Relaxed structures: Fm-3m Ag(111) on P2/c InNbO4(010)

10 cells of Ag(111) on 3 of InNbO4(010), with [1-21] along [001]; the film is strained by +3.2% and +0.4% in the plane and −1.3% along its normal. The learned potential PET-MAD placed the film on the substrate, for up to three pairs of terminations. DFT then relaxed up to 6 Å on each side of the interface, with the rest of the substrate held and the rest of the film rigid, and the same atoms of each slab alone.

The interface (Ag50In24Nb24O96), relaxed in r2SCAN+rVV10:
194
Lattice="0.092 5.1455 0 -14.5475 0 0 0 0 48" pbc="T T F"
O -10.959 0.301 7.382
O -6.109 0.301 7.382
O -1.26 0.301 7.382
O -13.249 2.284 7.384
O -8.399 2.284 7.384
O -3.55 2.284 7.384
In -9.634 3.867 7.968
In -4.785 3.867 7.968
In 0.065 3.867 7.968
Nb -12.105 1.291 8.475
Nb -7.256 1.291 8.475
Nb -2.406 1.291 8.475
O -11.014 2.829 9.039
O -6.165 2.829 9.039
O -1.316 2.829 9.039
O -13.097 4.896 9.04
O -8.247 4.896 9.04
O -3.398 4.896 9.04
O -11.061 0.286 10.179
O -6.212 0.286 10.179
O -1.363 0.286 10.179
O -13.138 2.29 10.179
O -8.289 2.29 10.179
O -3.44 2.29 10.179
Nb -12.053 3.861 10.669
Nb -7.204 3.861 10.669
Nb -2.355 3.861 10.669
In -9.675 1.287 11.418
In -4.826 1.287 11.418
In 0.023 1.287 11.418
O -10.809 3.071 11.824
O -5.96 3.071 11.824
O -1.111 3.071 11.824
O -13.301 4.646 11.824
O -8.452 4.646 11.824
O -3.603 4.646 11.824
O -10.857 0.507 13.163
O -6.007 0.507 13.163
O -1.158 0.507 13.163
O -13.343 2.065 13.163
O -8.494 2.065 13.163
O -3.645 2.065 13.163
In -9.629 3.859 13.535
In -4.78 3.859 13.535
In 0.069 3.859 13.535
Nb -12.1 1.286 14.342
Nb -7.251 1.286 14.342
Nb -2.402 1.286 14.342
O -11.026 2.887 14.787
O -6.176 2.887 14.787
O -1.327 2.887 14.787
O -13.082 4.831 14.787
O -8.233 4.831 14.787
O -3.384 4.831 14.787
O -11.072 0.314 15.962
O -6.223 0.314 15.962
O -1.373 0.314 15.962
O -13.128 2.259 15.962
O -8.279 2.259 15.962
O -3.43 2.259 15.962
Nb -12.054 3.859 16.407
Nb -7.205 3.859 16.407
Nb -2.356 3.859 16.407
In -9.675 1.286 17.214
In -4.826 1.286 17.214
In 0.023 1.286 17.214
O -10.811 3.08 17.586
O -5.961 3.08 17.586
O -1.112 3.08 17.586
O -13.297 4.638 17.586
O -8.448 4.638 17.586
O -3.599 4.638 17.586
O -10.857 0.507 18.947
O -6.007 0.507 18.947
O -1.158 0.507 18.947
O -13.343 2.065 18.947
O -8.494 2.065 18.947
O -3.645 2.065 18.947
In -9.629 3.859 19.318
In -4.78 3.859 19.318
In 0.069 3.859 19.318
Nb -12.1 1.286 20.125
Nb -7.251 1.286 20.125
Nb -2.402 1.286 20.125
O -11.026 2.887 20.57
O -6.176 2.887 20.57
O -1.327 2.887 20.57
O -13.082 4.831 20.57
O -8.233 4.831 20.57
O -3.384 4.831 20.57
O -11.072 0.314 21.745
O -6.223 0.314 21.745
O -1.373 0.314 21.745
O -13.128 2.259 21.745
O -8.279 2.259 21.745
O -3.43 2.259 21.745
Nb -12.054 3.859 22.19
Nb -7.205 3.859 22.19
Nb -2.356 3.859 22.19
In -9.675 1.286 22.997
In -4.826 1.286 22.997
In 0.023 1.286 22.997
O -10.811 3.08 23.369
O -5.961 3.08 23.369
O -1.112 3.08 23.369
O -13.297 4.638 23.369
O -8.448 4.638 23.369
O -3.599 4.638 23.369
O -1.187 0.445 24.684
O -10.843 0.531 24.726
O -6.013 0.513 24.73
O -3.657 2.042 24.728
O -13.314 2.127 24.683
O -8.487 2.061 24.73
In -4.823 3.845 25.079
In -14.477 3.86 25.148
In -9.582 3.875 25.079
Nb -2.466 1.163 25.867
Nb -7.249 1.288 25.938
Nb -12.032 1.412 25.865
O -6.186 2.886 26.341
O -11.023 3.036 26.341
O -3.385 4.685 26.346
O -8.222 4.836 26.343
O -1.249 2.659 26.369
O -13.156 5.061 26.368
O -1.374 0.088 27.425
O -13.121 2.488 27.424
O -11.042 0.472 27.533
O -3.452 2.105 27.535
O -6.181 0.326 27.552
O -8.318 2.253 27.553
Nb -2.363 3.683 27.986
Nb -7.204 3.862 27.978
Nb -12.039 4.039 27.983
In -14.521 1.288 28.254
In -4.83 1.224 28.913
In -9.667 1.356 28.915
O -1.137 2.784 29.138
O -13.262 4.939 29.135
O -6.021 3.06 29.156
O -8.377 4.664 29.169
O -11.031 3.209 29.265
O -3.361 4.508 29.279
Ag -3.579 2.567 31.343
Ag -13.762 0.027 31.397
Ag -7.938 0.043 31.392
Ag -2.155 0.028 31.361
Ag -10.826 0.088 31.358
Ag -5.063 0.067 31.44
Ag -12.245 2.604 31.365
Ag -9.334 2.59 31.425
Ag -6.456 2.597 31.403
Ag -0.638 2.6 31.394
Ag -13.708 1.736 33.652
Ag -10.817 1.722 33.703
Ag -7.881 1.717 33.693
Ag -4.979 1.733 33.709
Ag -2.079 1.716 33.663
Ag -12.194 4.296 33.655
Ag -9.306 4.285 33.681
Ag -6.404 4.285 33.675
Ag -3.482 4.267 33.67
Ag -0.583 4.307 33.66
Ag -12.251 0.846 35.987
Ag -9.342 0.846 35.987
Ag -6.433 0.846 35.987
Ag -3.523 0.846 35.987
Ag -0.614 0.846 35.987
Ag -13.66 3.418 35.987
Ag -10.751 3.418 35.987
Ag -7.841 3.418 35.987
Ag -4.932 3.418 35.987
Ag -2.022 3.418 35.987
Ag -12.22 2.556 38.311
Ag -9.31 2.556 38.311
Ag -6.401 2.556 38.311
Ag -3.491 2.556 38.311
Ag -0.582 2.556 38.311
Ag -13.629 5.128 38.311
Ag -10.719 5.128 38.311
Ag -7.81 5.128 38.311
Ag -4.9 5.128 38.311
Ag -1.991 5.128 38.311
Ag -13.69 1.702 40.636
Ag -10.78 1.702 40.636
Ag -7.871 1.702 40.636
Ag -4.961 1.702 40.636
Ag -2.052 1.702 40.636
Ag -12.189 4.275 40.636
Ag -9.28 4.275 40.636
Ag -6.37 4.275 40.636
Ag -3.461 4.275 40.636
Ag -0.551 4.275 40.636

The strained slab of Fm-3m Ag(111) alone (Ag50), relaxed in r2SCAN+rVV10:
50
Lattice="0.092 5.1455 0 -14.5475 0 0 0 0 22.4" pbc="T T F"
Ag -13.74 0.04 6.563
Ag -10.833 0.041 6.561
Ag -7.924 0.042 6.562
Ag -5.009 0.041 6.561
Ag -2.101 0.042 6.561
Ag -12.236 2.612 6.561
Ag -9.328 2.614 6.56
Ag -6.416 2.615 6.561
Ag -3.507 2.614 6.561
Ag -0.597 2.615 6.562
Ag -13.685 1.732 8.882
Ag -10.774 1.734 8.882
Ag -7.864 1.734 8.881
Ag -4.955 1.732 8.88
Ag -2.046 1.732 8.882
Ag -12.184 4.307 8.882
Ag -9.274 4.304 8.882
Ag -6.363 4.307 8.881
Ag -3.454 4.305 8.882
Ag -0.545 4.305 8.881
Ag -12.22 0.848 11.191
Ag -9.311 0.848 11.191
Ag -6.401 0.848 11.191
Ag -3.492 0.848 11.191
Ag -0.582 0.848 11.191
Ag -13.629 3.421 11.191
Ag -10.719 3.421 11.191
Ag -7.81 3.421 11.191
Ag -4.9 3.421 11.191
Ag -1.991 3.421 11.191
Ag -12.188 2.558 13.515
Ag -9.279 2.558 13.515
Ag -6.369 2.558 13.515
Ag -3.46 2.558 13.515
Ag -0.55 2.558 13.515
Ag -13.597 5.131 13.515
Ag -10.688 5.131 13.515
Ag -7.778 5.131 13.515
Ag -4.869 5.131 13.515
Ag -1.959 5.131 13.515
Ag -13.658 1.704 15.84
Ag -10.749 1.704 15.84
Ag -7.839 1.704 15.84
Ag -4.93 1.704 15.84
Ag -2.02 1.704 15.84
Ag -12.158 4.277 15.84
Ag -9.248 4.277 15.84
Ag -6.338 4.277 15.84
Ag -3.429 4.277 15.84
Ag -0.519 4.277 15.84
